Relaxed structures from a DFT study of an adlayer of CuCp on Cu(111)

They can include metastable forms and reference structures, such as a clean host or a free molecule. Learned potentials proposed many of the starting structures, and made any amorphous part.

A slab (C20Cu104H20), relaxed in rev-vdW-DF2 with the first 50 atoms held:
144
Lattice="12.7551 0 0 -6.3776 11.0463 0 0 0 25" pbc="T T F"
Cu 1.275 0.736 6
Cu 3.826 0.736 6
Cu 6.378 0.736 6
Cu 8.929 0.736 6
Cu 11.48 0.736 6
Cu 0 2.946 6
Cu 2.551 2.946 6
Cu 5.102 2.946 6
Cu 7.653 2.946 6
Cu 10.204 2.946 6
Cu -1.276 5.155 6
Cu 1.275 5.155 6
Cu 3.826 5.155 6
Cu 6.378 5.155 6
Cu 8.929 5.155 6
Cu -2.551 7.364 6
Cu 0 7.364 6
Cu 2.551 7.364 6
Cu 5.102 7.364 6
Cu 7.653 7.364 6
Cu -3.827 9.573 6
Cu -1.276 9.573 6
Cu 1.275 9.573 6
Cu 3.826 9.573 6
Cu 6.378 9.573 6
Cu 0 0 8.083
Cu 2.551 0 8.083
Cu 5.102 0 8.083
Cu 7.653 0 8.083
Cu 10.204 0 8.083
Cu -1.276 2.209 8.083
Cu 1.276 2.209 8.083
Cu 3.826 2.209 8.083
Cu 6.378 2.209 8.083
Cu 8.929 2.209 8.083
Cu -2.551 4.418 8.083
Cu 0 4.418 8.083
Cu 2.551 4.418 8.083
Cu 5.102 4.418 8.083
Cu 7.653 4.418 8.083
Cu -3.827 6.628 8.083
Cu -1.276 6.628 8.083
Cu 1.275 6.628 8.083
Cu 3.826 6.628 8.083
Cu 6.378 6.628 8.083
Cu -5.102 8.837 8.083
Cu -2.551 8.837 8.083
Cu 0 8.837 8.083
Cu 2.551 8.837 8.083
Cu 5.102 8.837 8.083
Cu 2.53 1.49 10.132
Cu 10.207 1.473 10.146
Cu -1.276 3.688 10.14
Cu 0.003 5.901 10.147
Cu 2.545 5.893 10.14
Cu 7.657 5.888 10.148
Cu 1.26 8.11 10.134
Cu 3.822 8.114 10.148
Cu -5.113 10.309 10.117
Cu -2.554 10.305 10.12
Cu 2.546 10.31 10.146
Cu -0.009 1.472 10.15
Cu 5.123 1.489 10.168
Cu 7.636 1.468 10.157
Cu 1.273 3.686 10.161
Cu 3.836 3.676 10.183
Cu 6.358 3.682 10.162
Cu 8.926 3.71 10.152
Cu -2.565 5.911 10.189
Cu 5.089 5.897 10.15
Cu -3.823 8.09 10.176
Cu -1.296 8.092 10.206
Cu 6.354 8.114 10.155
Cu -0.015 10.333 10.176
Cu 5.106 10.317 10.162
Cu 3.815 0.751 12.097
Cu 8.93 0.745 12.184
Cu 1.26 0.763 12.197
Cu -0.017 2.95 12.217
Cu 2.537 2.957 12.242
Cu 7.669 2.963 12.16
Cu 10.199 2.953 12.179
Cu -1.254 5.146 12.169
Cu 1.264 5.151 12.247
Cu 3.817 5.159 12.23
Cu 6.353 5.16 12.18
Cu 0.007 7.37 12.233
Cu 2.534 7.409 12.175
Cu 5.062 7.367 12.244
Cu 7.584 7.356 12.169
Cu -3.819 9.587 12.16
Cu -1.288 9.588 12.229
Cu 1.27 9.586 12.198
Cu 3.81 9.596 12.215
Cu 6.376 0.74 12.34
Cu 11.463 0.746 12.251
Cu 5.096 2.941 12.32
Cu 8.907 5.177 12.293
Cu 6.349 9.573 12.261
Cu -2.571 7.373 12.4
Cu 2.659 0.062 14.111
Cu 2.558 6.02 14.11
Cu -4.965 8.865 14.157
Cu 0.137 0.016 14.258
H 9.5 4.705 14.394
H 7.27 1.167 14.533
H 5.756 3.404 14.528
C 6.18 1.184 14.617
C 5.371 2.386 14.631
C 9.168 5.73 14.603
H -1.617 6.808 14.684
C -2.706 6.857 14.743
H 10.15 0.982 14.999
C 5.404 0.135 15.143
H -0.626 2.82 15.133
C 7.912 6.075 15.149
C 4.117 2.055 15.18
H 7.042 5.423 15.213
H -0.627 10.164 15.321
C 11.141 0.822 15.418
H 3.307 2.759 15.363
C -3.43 7.88 15.43
H 2.381 8.697 15.422
C 4.112 0.654 15.483
C -0.574 1.796 15.499
H 4.781 7.438 15.464
C 3.815 6.985 15.68
C 7.996 7.394 15.675
C 2.55 7.648 15.654
H -2.972 8.761 15.878
C 3.59 5.617 16.016
C 1.544 6.689 15.97
C 5.234 10.665 16.02
C 0.54 1.198 16.15
H 4.356 4.856 16.146
H 0.477 6.883 16.051
H 4.664 9.747 16.146
H 3.449 0.186 16.223
C 2.185 5.432 16.191
H 1.47 1.696 16.408
H 7.263 7.838 16.351
H 1.688 4.51 16.486
C -6.188 10.895 16.475
H -5.573 10.196 17.037

A slab (C20Cu104H20), relaxed in rev-vdW-DF2 with the first 50 atoms held:
144
Lattice="12.7551 0 0 -6.3776 11.0463 0 0 0 25" pbc="T T F"
Cu 1.275 0.736 6
Cu 3.826 0.736 6
Cu 6.378 0.736 6
Cu 8.929 0.736 6
Cu 11.48 0.736 6
Cu 0 2.946 6
Cu 2.551 2.946 6
Cu 5.102 2.946 6
Cu 7.653 2.946 6
Cu 10.204 2.946 6
Cu -1.276 5.155 6
Cu 1.275 5.155 6
Cu 3.826 5.155 6
Cu 6.378 5.155 6
Cu 8.929 5.155 6
Cu -2.551 7.364 6
Cu 0 7.364 6
Cu 2.551 7.364 6
Cu 5.102 7.364 6
Cu 7.653 7.364 6
Cu -3.827 9.573 6
Cu -1.276 9.573 6
Cu 1.275 9.573 6
Cu 3.826 9.573 6
Cu 6.378 9.573 6
Cu 0 0 8.083
Cu 2.551 0 8.083
Cu 5.102 0 8.083
Cu 7.653 0 8.083
Cu 10.204 0 8.083
Cu -1.276 2.209 8.083
Cu 1.276 2.209 8.083
Cu 3.826 2.209 8.083
Cu 6.378 2.209 8.083
Cu 8.929 2.209 8.083
Cu -2.551 4.418 8.083
Cu 0 4.418 8.083
Cu 2.551 4.418 8.083
Cu 5.102 4.418 8.083
Cu 7.653 4.418 8.083
Cu -3.827 6.628 8.083
Cu -1.276 6.628 8.083
Cu 1.275 6.628 8.083
Cu 3.826 6.628 8.083
Cu 6.378 6.628 8.083
Cu -5.102 8.837 8.083
Cu -2.551 8.837 8.083
Cu 0 8.837 8.083
Cu 2.551 8.837 8.083
Cu 5.102 8.837 8.083
Cu 2.529 1.488 10.133
Cu 10.209 1.47 10.147
Cu -1.276 3.686 10.14
Cu 0.004 5.899 10.146
Cu 2.546 5.89 10.141
Cu 5.091 5.894 10.149
Cu 7.658 5.883 10.147
Cu 1.261 8.107 10.135
Cu 3.822 8.11 10.149
Cu -5.113 10.308 10.117
Cu -2.554 10.303 10.121
Cu 2.546 10.308 10.147
Cu -0.008 1.47 10.152
Cu 5.123 1.484 10.167
Cu 7.637 1.464 10.158
Cu 1.273 3.684 10.161
Cu 3.836 3.672 10.18
Cu 6.36 3.678 10.162
Cu 8.927 3.706 10.153
Cu -2.565 5.908 10.19
Cu -3.822 8.087 10.173
Cu -1.296 8.09 10.206
Cu 6.354 8.11 10.152
Cu -0.014 10.329 10.176
Cu 5.106 10.314 10.162
Cu 3.813 0.749 12.098
Cu 8.933 0.74 12.186
Cu 1.261 0.758 12.204
Cu -0.015 2.946 12.218
Cu 10.202 2.945 12.181
Cu 2.537 2.954 12.242
Cu 7.67 2.956 12.162
Cu -1.252 5.142 12.168
Cu 1.264 5.148 12.246
Cu 3.821 5.151 12.226
Cu 6.356 5.152 12.182
Cu 7.585 7.347 12.161
Cu 0.007 7.366 12.232
Cu 2.535 7.402 12.18
Cu 5.064 7.359 12.243
Cu -3.819 9.58 12.157
Cu -1.289 9.584 12.232
Cu 1.272 9.58 12.197
Cu 3.812 9.59 12.215
Cu 6.377 0.732 12.34
Cu 11.467 0.739 12.254
Cu 5.098 2.933 12.312
Cu 8.909 5.17 12.296
Cu 6.352 9.562 12.256
Cu -2.57 7.367 12.401
Cu 2.664 0.037 14.112
Cu 2.569 5.999 14.109
Cu -4.958 8.834 14.151
Cu -6.238 11.025 14.257
H 9.529 4.673 14.394
H 7.27 1.099 14.531
H 5.762 3.34 14.528
C 6.181 1.12 14.619
C 5.376 2.323 14.643
C 9.186 5.694 14.597
C -2.699 6.83 14.739
H -1.609 6.79 14.685
C 5.404 0.071 15.146
H 10.118 0.713 15.082
C 7.925 6.028 15.139
C 4.125 1.996 15.196
H -0.797 2.695 15.161
H 7.061 5.367 15.202
H -0.629 10.098 15.321
H 3.318 2.701 15.385
C -3.435 7.846 15.424
H 2.474 8.665 15.442
C 4.116 0.593 15.497
C 11.129 0.63 15.476
C -0.658 1.678 15.524
H 4.839 7.338 15.458
C 3.862 6.912 15.679
C 7.995 7.348 15.664
C 2.615 7.609 15.665
H -2.985 8.729 15.875
C 3.602 5.548 16.007
C 1.585 6.676 15.98
C 0.516 1.165 16.144
H 4.349 4.767 16.127
H 0.524 6.898 16.068
C 5.327 10.513 16.066
H 3.454 0.127 16.238
C 2.193 5.4 16.189
H 4.829 9.557 16.21
H 7.255 7.787 16.336
H 1.417 1.73 16.369
H 1.673 4.49 16.478
C -6.103 10.842 16.482
H -5.422 10.19 17.024

A slab (C25Cu105H25), relaxed in rev-vdW-DF2 with the first 50 atoms held:
155
Lattice="12.7551 0 0 -6.3776 11.0463 0 0 0 25" pbc="T T F"
Cu 1.275 0.736 6
Cu 3.826 0.736 6
Cu 6.378 0.736 6
Cu 8.929 0.736 6
Cu 11.48 0.736 6
Cu 0 2.946 6
Cu 2.551 2.946 6
Cu 5.102 2.946 6
Cu 7.653 2.946 6
Cu 10.204 2.946 6
Cu -1.276 5.155 6
Cu 1.275 5.155 6
Cu 3.826 5.155 6
Cu 6.378 5.155 6
Cu 8.929 5.155 6
Cu -2.551 7.364 6
Cu 0 7.364 6
Cu 2.551 7.364 6
Cu 5.102 7.364 6
Cu 7.653 7.364 6
Cu -3.827 9.573 6
Cu -1.276 9.573 6
Cu 1.275 9.573 6
Cu 3.826 9.573 6
Cu 6.378 9.573 6
Cu 0 0 8.083
Cu 2.551 0 8.083
Cu 5.102 0 8.083
Cu 7.653 0 8.083
Cu 10.204 0 8.083
Cu -1.276 2.209 8.083
Cu 1.276 2.209 8.083
Cu 3.826 2.209 8.083
Cu 6.378 2.209 8.083
Cu 8.929 2.209 8.083
Cu -2.551 4.418 8.083
Cu 0 4.418 8.083
Cu 2.551 4.418 8.083
Cu 5.102 4.418 8.083
Cu 7.653 4.418 8.083
Cu -3.827 6.628 8.083
Cu -1.276 6.628 8.083
Cu 1.275 6.628 8.083
Cu 3.826 6.628 8.083
Cu 6.378 6.628 8.083
Cu -5.102 8.837 8.083
Cu -2.551 8.837 8.083
Cu 0 8.837 8.083
Cu 2.551 8.837 8.083
Cu 5.102 8.837 8.083
Cu 2.551 1.478 10.149
Cu 5.107 1.48 10.142
Cu 1.258 3.678 10.139
Cu 6.375 3.685 10.127
Cu 8.918 3.679 10.142
Cu -0.028 5.89 10.149
Cu 2.54 5.896 10.142
Cu 1.262 8.096 10.137
Cu 3.825 8.113 10.138
Cu -5.103 10.305 10.131
Cu 2.549 10.326 10.146
Cu -0.001 1.46 10.153
Cu 7.627 1.468 10.16
Cu 10.208 1.485 10.177
Cu -1.297 3.676 10.175
Cu 3.81 3.706 10.15
Cu -2.572 5.888 10.165
Cu 5.092 5.894 10.169
Cu 7.654 5.897 10.176
Cu -3.838 8.094 10.157
Cu -1.266 8.116 10.199
Cu 6.377 8.109 10.178
Cu -2.545 10.305 10.175
Cu -0.016 10.313 10.162
Cu 5.109 10.316 10.159
Cu 11.468 0.747 12.246
Cu 1.319 0.755 12.201
Cu 3.848 0.783 12.183
Cu 8.906 0.75 12.211
Cu -0.025 2.934 12.194
Cu 7.596 2.94 12.194
Cu 2.538 2.971 12.216
Cu 5.07 2.995 12.168
Cu -1.302 5.147 12.244
Cu 1.226 5.126 12.176
Cu 6.341 5.133 12.198
Cu -2.54 7.351 12.214
Cu 2.555 7.412 12.188
Cu 5.072 7.374 12.216
Cu -3.816 9.555 12.19
Cu 1.296 9.568 12.162
Cu 3.811 9.597 12.205
Cu 6.344 9.598 12.248
Cu 6.335 0.717 12.25
Cu 10.152 2.961 12.296
Cu 8.925 5.114 12.273
Cu 3.784 5.188 12.289
Cu 0.025 7.337 12.268
Cu 7.637 7.353 12.25
Cu -1.262 9.555 12.338
Cu 2.277 6.038 14.103
H 7.627 6.12 14.09
H 6.569 0.923 14.197
Cu 8.65 3.545 14.248
Cu -5.107 8.959 14.234
Cu -3.679 10.987 14.182
Cu 0.234 0.098 14.253
C 5.697 0.257 14.348
H 10.371 1.235 14.518
H 0.374 9.347 14.674
H -0.33 2.968 14.75
C 7.523 6.979 14.758
C -0.496 9.974 14.868
C 4.493 0.789 14.979
H 4.248 1.852 15.018
C 11.287 1.052 15.071
H 5.303 7.073 15.084
C -0.387 1.988 15.224
H -3.086 7.345 15.318
C 6.3 7.339 15.428
H 2.192 3.527 15.546
C -4.138 7.514 15.533
H 6.163 2.468 15.71
C 2.145 4.594 15.742
H -0.06 5.047 15.658
C 0.963 5.395 15.786
C -1.522 9.695 15.771
H 8.47 1.066 15.902
C 7.149 2.882 15.88
C -2.372 10.835 15.873
C 5.175 10.98 15.911
C 8.367 2.147 15.979
H 4.306 5.127 16.018
C 3.268 5.445 15.968
C 1.357 6.741 16.032
H 4.539 10.106 16.022
C 7.434 4.25 16.107
H 6.708 5.054 16.125
C 2.779 6.775 16.14
H 0.69 7.592 16.142
C 0.533 1.44 16.153
C 9.407 3.078 16.28
C 8.832 4.377 16.342
H -1.639 8.772 16.336
H 3.378 7.658 16.352
H 1.441 1.908 16.521
H 10.442 2.841 16.493
C 0.033 0.177 16.574
H 9.36 5.293 16.588
C 6.641 8.039 16.589
C -4.694 8.169 16.648
H -3.135 10.984 16.638
H 5.939 8.443 17.316
H -5.865 10.571 17.295
H -4.132 8.685 17.425

A slab (C25Cu105H25), relaxed in rev-vdW-DF2 with the first 50 atoms held:
155
Lattice="12.7551 0 0 -6.3776 11.0463 0 0 0 25" pbc="T T F"
Cu 1.275 0.736 6
Cu 3.826 0.736 6
Cu 6.378 0.736 6
Cu 8.929 0.736 6
Cu 11.48 0.736 6
Cu 0 2.946 6
Cu 2.551 2.946 6
Cu 5.102 2.946 6
Cu 7.653 2.946 6
Cu 10.204 2.946 6
Cu -1.276 5.155 6
Cu 1.275 5.155 6
Cu 3.826 5.155 6
Cu 6.378 5.155 6
Cu 8.929 5.155 6
Cu -2.551 7.364 6
Cu 0 7.364 6
Cu 2.551 7.364 6
Cu 5.102 7.364 6
Cu 7.653 7.364 6
Cu -3.827 9.573 6
Cu -1.276 9.573 6
Cu 1.275 9.573 6
Cu 3.826 9.573 6
Cu 6.378 9.573 6
Cu 0 0 8.083
Cu 2.551 0 8.083
Cu 5.102 0 8.083
Cu 7.653 0 8.083
Cu 10.204 0 8.083
Cu -1.276 2.209 8.083
Cu 1.276 2.209 8.083
Cu 3.826 2.209 8.083
Cu 6.378 2.209 8.083
Cu 8.929 2.209 8.083
Cu -2.551 4.418 8.083
Cu 0 4.418 8.083
Cu 2.551 4.418 8.083
Cu 5.102 4.418 8.083
Cu 7.653 4.418 8.083
Cu -3.827 6.628 8.083
Cu -1.276 6.628 8.083
Cu 1.275 6.628 8.083
Cu 3.826 6.628 8.083
Cu 6.378 6.628 8.083
Cu -5.102 8.837 8.083
Cu -2.551 8.837 8.083
Cu 0 8.837 8.083
Cu 2.551 8.837 8.083
Cu 5.102 8.837 8.083
Cu 2.545 1.487 10.147
Cu 5.103 1.479 10.137
Cu 7.66 1.477 10.14
Cu 10.196 1.476 10.142
Cu 6.386 3.683 10.132
Cu 8.92 3.696 10.125
Cu 2.541 5.887 10.14
Cu -1.291 8.11 10.147
Cu 1.27 8.101 10.129
Cu -2.555 10.318 10.135
Cu 0.004 1.481 10.171
Cu -1.288 3.688 10.157
Cu 1.266 3.701 10.197
Cu 3.812 3.689 10.156
Cu -2.561 5.897 10.156
Cu -0.008 5.887 10.156
Cu 5.089 5.912 10.175
Cu 7.655 5.917 10.193
Cu -3.852 8.115 10.194
Cu 3.845 8.097 10.153
Cu 6.383 8.091 10.194
Cu -5.102 10.318 10.157
Cu -0.006 10.296 10.164
Cu 2.535 10.302 10.151
Cu 5.115 10.306 10.151
Cu 6.388 0.726 12.174
Cu 8.918 0.703 12.23
Cu 11.463 0.738 12.208
Cu 3.868 0.787 12.198
Cu 7.644 2.926 12.203
Cu 10.176 2.906 12.201
Cu -0.02 2.973 12.222
Cu 5.088 2.961 12.179
Cu 6.344 5.125 12.176
Cu -1.28 5.176 12.233
Cu 3.792 5.151 12.23
Cu 8.925 5.165 12.245
Cu -2.548 7.379 12.208
Cu -0.054 7.387 12.179
Cu 2.579 7.379 12.153
Cu -3.792 9.632 12.236
Cu -1.3 9.604 12.24
Cu 3.813 9.597 12.178
Cu 6.385 9.602 12.212
Cu 1.271 0.77 12.258
Cu 2.536 2.956 12.259
Cu 1.27 5.214 12.32
Cu 5.088 7.352 12.306
Cu 7.677 7.384 12.348
Cu 1.264 9.537 12.253
Cu 1.291 7.067 14.114
Cu 2.687 0.124 14.159
Cu 10.204 4.322 14.174
Cu 7.614 4.363 14.212
H 6.644 9.384 14.24
Cu 8.817 2.168 14.31
C 6.589 8.284 14.275
H 6.61 0.938 14.474
C 5.385 7.541 14.571
C 7.701 7.472 14.646
H 4.378 7.956 14.584
H -0.366 1.676 14.747
H 5.62 3.355 14.733
H -4.025 7.816 14.726
H 0.185 9.8 14.935
H 0.258 4.276 14.997
C -0.985 2.434 15.224
C 5.767 6.327 15.173
C 7.187 6.268 15.222
C 6.959 1.628 15.251
C -0.659 3.803 15.343
C 0.644 8.902 15.341
C 6.423 2.989 15.387
H 2.821 9.424 15.363
H 5.078 5.573 15.551
C 2.035 8.7 15.572
H -1.127 7.578 15.697
C -0.05 7.724 15.744
H 4.356 1.956 15.822
C 10.503 2.209 15.832
H 1.697 2.392 15.775
C 3.588 1.196 15.899
C 2.182 1.425 15.874
H 7.774 5.644 15.908
C 1.529 0.166 16.044
H 0.456 0.002 16.121
H 10.112 1.232 16.122
C -1.72 4.456 16.063
C 2.206 7.397 16.12
C -2.568 10.849 16.089
C 0.917 6.793 16.234
C -3.838 10.214 16.182
H -1.6 10.366 16.189
C 10.052 3.468 16.36
H -1.712 5.473 16.448
H 3.144 6.956 16.447
H -4.015 9.162 16.386
C 7.387 1.218 16.537
H 0.712 5.824 16.68
H 7.812 0.245 16.782
C 6.543 3.333 16.763
H 9.173 3.605 16.984
H 6.218 4.269 17.217
C 7.151 2.27 17.445
H 7.408 2.26 18.504

A slab (C25Cu105H25), relaxed in rev-vdW-DF2 with the first 50 atoms held:
155
Lattice="12.7551 0 0 -6.3776 11.0463 0 0 0 25" pbc="T T F"
Cu 1.275 0.736 6
Cu 3.826 0.736 6
Cu 6.378 0.736 6
Cu 8.929 0.736 6
Cu 11.48 0.736 6
Cu 0 2.946 6
Cu 2.551 2.946 6
Cu 5.102 2.946 6
Cu 7.653 2.946 6
Cu 10.204 2.946 6
Cu -1.276 5.155 6
Cu 1.275 5.155 6
Cu 3.826 5.155 6
Cu 6.378 5.155 6
Cu 8.929 5.155 6
Cu -2.551 7.364 6
Cu 0 7.364 6
Cu 2.551 7.364 6
Cu 5.102 7.364 6
Cu 7.653 7.364 6
Cu -3.827 9.573 6
Cu -1.276 9.573 6
Cu 1.275 9.573 6
Cu 3.826 9.573 6
Cu 6.378 9.573 6
Cu 0 0 8.083
Cu 2.551 0 8.083
Cu 5.102 0 8.083
Cu 7.653 0 8.083
Cu 10.204 0 8.083
Cu -1.276 2.209 8.083
Cu 1.276 2.209 8.083
Cu 3.826 2.209 8.083
Cu 6.378 2.209 8.083
Cu 8.929 2.209 8.083
Cu -2.551 4.418 8.083
Cu 0 4.418 8.083
Cu 2.551 4.418 8.083
Cu 5.102 4.418 8.083
Cu 7.653 4.418 8.083
Cu -3.827 6.628 8.083
Cu -1.276 6.628 8.083
Cu 1.275 6.628 8.083
Cu 3.826 6.628 8.083
Cu 6.378 6.628 8.083
Cu -5.102 8.837 8.083
Cu -2.551 8.837 8.083
Cu 0 8.837 8.083
Cu 2.551 8.837 8.083
Cu 5.102 8.837 8.083
Cu 5.085 1.48 10.15
Cu 2.547 5.896 10.135
Cu -3.832 8.098 10.149
Cu 1.269 8.098 10.116
Cu 3.825 8.1 10.121
Cu -5.105 10.317 10.146
Cu -2.562 10.316 10.143
Cu -0.024 10.322 10.146
Cu 2.545 10.312 10.141
Cu 5.113 10.315 10.149
Cu -0.001 1.48 10.161
Cu 2.541 1.488 10.155
Cu 7.647 1.485 10.16
Cu 10.193 1.478 10.155
Cu -1.293 3.689 10.16
Cu 1.264 3.694 10.179
Cu 3.812 3.698 10.172
Cu 6.382 3.687 10.168
Cu 8.92 3.684 10.151
Cu -2.561 5.883 10.166
Cu -0.008 5.884 10.175
Cu 5.104 5.879 10.188
Cu 7.655 5.875 10.177
Cu -1.278 8.104 10.162
Cu 6.373 8.099 10.169
Cu 1.226 9.564 12.147
Cu 6.344 0.745 12.201
Cu 8.903 0.697 12.204
Cu 11.471 0.727 12.214
Cu 1.248 0.754 12.241
Cu 3.82 0.758 12.229
Cu 10.187 2.903 12.215
Cu -0.022 2.954 12.213
Cu 5.072 2.954 12.192
Cu -1.27 5.166 12.247
Cu -2.549 7.374 12.207
Cu 0.003 7.388 12.218
Cu 2.542 7.433 12.162
Cu 5.082 7.384 12.223
Cu 7.644 7.359 12.209
Cu -3.84 9.542 12.197
Cu -1.309 9.587 12.244
Cu 3.845 9.573 12.169
Cu 6.384 9.582 12.245
Cu 2.535 2.949 12.263
Cu 7.629 2.93 12.252
Cu 1.309 5.188 12.267
Cu 3.775 5.184 12.273
Cu 6.373 5.15 12.279
Cu 8.958 5.164 12.276
H 2.292 10.451 14.067
Cu -3.827 10.978 14.107
Cu 2.54 6.269 14.213
Cu 8.886 2.082 14.26
Cu 10.272 4.154 14.285
Cu 7.843 4.335 14.301
H 5.044 5.244 14.28
H -0.199 5.891 14.351
H 0.428 3.272 14.607
C 8.465 0.155 14.842
C 5.933 5.076 14.886
C -0.755 5.165 14.937
H 6.221 0.055 15.001
H 6.845 7.128 14.993
C -0.387 3.782 15.121
C 6.824 6.102 15.356
C 7.172 0.298 15.473
H 5.682 2.933 15.529
H 2.597 9.047 15.492
C 6.202 3.882 15.633
H 10.536 0.428 15.689
C 2.58 7.99 15.724
H -4.255 8.489 15.672
C 9.463 0.566 15.807
H 4.754 7.483 15.818
C -4.078 9.554 15.801
C -1.773 5.474 15.886
C 3.721 7.161 15.903
H 0.395 7.574 15.931
H -1.837 9.669 15.885
C -2.799 10.177 15.907
H 6.602 10.412 15.854
C -5.077 10.57 15.894
H -2.23 6.452 16.023
C 1.419 7.211 15.969
C 3.371 0.534 16.062
C 1.963 0.778 16.056
H 4.146 1.286 16.189
H 1.486 1.747 16.181
C -1.185 3.258 16.158
C 1.842 5.893 16.312
C 3.265 5.86 16.269
C 7.626 5.545 16.367
H -1.155 2.241 16.535
C 7.255 4.175 16.535
H 3.887 5.007 16.528
C -2.04 4.293 16.627
H 1.202 5.067 16.609
C 7.379 0.779 16.762
H 8.398 6.066 16.926
C 8.779 0.951 16.971
H 7.693 3.472 17.237
H 9.989 4.191 17.429
H 6.602 1.005 17.492
H 9.244 1.307 17.891

A slab (C25Cu105H25), relaxed in rev-vdW-DF2 with the first 50 atoms held:
155
Lattice="12.7551 0 0 -6.3776 11.0463 0 0 0 25" pbc="T T F"
Cu 1.275 0.736 6
Cu 3.826 0.736 6
Cu 6.378 0.736 6
Cu 8.929 0.736 6
Cu 11.48 0.736 6
Cu 0 2.946 6
Cu 2.551 2.946 6
Cu 5.102 2.946 6
Cu 7.653 2.946 6
Cu 10.204 2.946 6
Cu -1.276 5.155 6
Cu 1.275 5.155 6
Cu 3.826 5.155 6
Cu 6.378 5.155 6
Cu 8.929 5.155 6
Cu -2.551 7.364 6
Cu 0 7.364 6
Cu 2.551 7.364 6
Cu 5.102 7.364 6
Cu 7.653 7.364 6
Cu -3.827 9.573 6
Cu -1.276 9.573 6
Cu 1.275 9.573 6
Cu 3.826 9.573 6
Cu 6.378 9.573 6
Cu 0 0 8.083
Cu 2.551 0 8.083
Cu 5.102 0 8.083
Cu 7.653 0 8.083
Cu 10.204 0 8.083
Cu -1.276 2.209 8.083
Cu 1.276 2.209 8.083
Cu 3.826 2.209 8.083
Cu 6.378 2.209 8.083
Cu 8.929 2.209 8.083
Cu -2.551 4.418 8.083
Cu 0 4.418 8.083
Cu 2.551 4.418 8.083
Cu 5.102 4.418 8.083
Cu 7.653 4.418 8.083
Cu -3.827 6.628 8.083
Cu -1.276 6.628 8.083
Cu 1.275 6.628 8.083
Cu 3.826 6.628 8.083
Cu 6.378 6.628 8.083
Cu -5.102 8.837 8.083
Cu -2.551 8.837 8.083
Cu 0 8.837 8.083
Cu 2.551 8.837 8.083
Cu 5.102 8.837 8.083
Cu -0.01 1.464 10.145
Cu 2.551 1.473 10.126
Cu 5.107 1.483 10.141
Cu 7.63 1.469 10.142
Cu 1.259 3.663 10.14
Cu 6.368 3.696 10.135
Cu 8.918 3.691 10.144
Cu -0.027 5.886 10.143
Cu 2.545 5.893 10.139
Cu 1.264 8.09 10.14
Cu -5.106 10.306 10.116
Cu 2.546 10.319 10.148
Cu 5.097 10.319 10.147
Cu 10.195 1.492 10.17
Cu -1.297 3.679 10.186
Cu 3.809 3.7 10.157
Cu -2.561 5.893 10.172
Cu 5.1 5.89 10.184
Cu 7.649 5.896 10.175
Cu -3.835 8.099 10.153
Cu -1.266 8.111 10.207
Cu 3.824 8.104 10.155
Cu 6.377 8.115 10.165
Cu -2.539 10.3 10.187
Cu -0.02 10.299 10.176
Cu 1.248 5.084 12.148
Cu 6.343 0.733 12.222
Cu 8.891 0.744 12.209
Cu 1.307 0.763 12.164
Cu 3.848 0.79 12.172
Cu 11.432 0.759 12.22
Cu -0.035 2.92 12.215
Cu 2.546 2.946 12.214
Cu 7.592 2.926 12.163
Cu 5.074 2.99 12.195
Cu -2.566 7.361 12.222
Cu 2.571 7.381 12.215
Cu 5.101 7.372 12.218
Cu 7.639 7.373 12.241
Cu -3.851 9.562 12.193
Cu 1.298 9.554 12.171
Cu 3.811 9.589 12.21
Cu 6.336 9.608 12.223
Cu 10.132 2.982 12.302
Cu -1.29 5.153 12.27
Cu 3.792 5.178 12.266
Cu 6.374 5.152 12.269
Cu 8.916 5.169 12.275
Cu 0.016 7.32 12.258
Cu -1.28 9.554 12.376
Cu 2.617 0.019 14.139
Cu 1.426 6.402 14.087
Cu 0.138 0.163 14.169
Cu 8.55 3.675 14.188
Cu -5.178 8.974 14.25
H 6.428 0.704 14.415
H 0.172 9.082 14.384
C 5.578 0.041 14.603
C -0.735 9.66 14.578
H 10.249 1.283 14.656
H 7.989 6.673 14.805
H 5.319 7.144 14.856
H -0.442 2.981 14.962
C 11.186 1.049 15.15
C 4.388 0.417 15.307
C -0.476 1.958 15.33
H 5.964 2.58 15.306
C -1.868 9.154 15.261
H 1.823 3.756 15.402
H -2.09 8.1 15.418
C 7.491 7.393 15.464
C 6.933 2.956 15.615
C 1.729 4.813 15.637
H 3.859 5.509 15.566
C 6.039 7.405 15.634
H 4.18 1.416 15.689
C 2.806 5.741 15.704
C -2.629 10.25 15.744
H 8.214 1.114 15.772
C 8.117 2.195 15.848
H 6.513 5.139 15.823
C 5.128 10.878 15.817
C 7.222 4.321 15.874
H -0.484 5.09 15.946
C 0.516 5.517 15.906
H 4.506 9.989 15.871
C 2.261 7.027 16.01
C 0.523 1.29 16.09
C 0.847 6.885 16.145
H 2.824 7.946 16.146
C 9.139 3.101 16.26
C 8.593 4.414 16.264
H 1.46 1.72 16.438
H 0.152 7.673 16.42
C -6.332 11.021 16.393
H -3.43 10.175 16.479
H 10.145 2.835 16.568
H 9.105 5.318 16.576
C 8.044 7.72 16.762
C 5.759 7.739 16.949
H -3.652 7.735 17.015
H -5.826 10.268 16.991
H 4.771 7.838 17.396
C 6.997 7.923 17.646
H 7.092 8.171 18.703
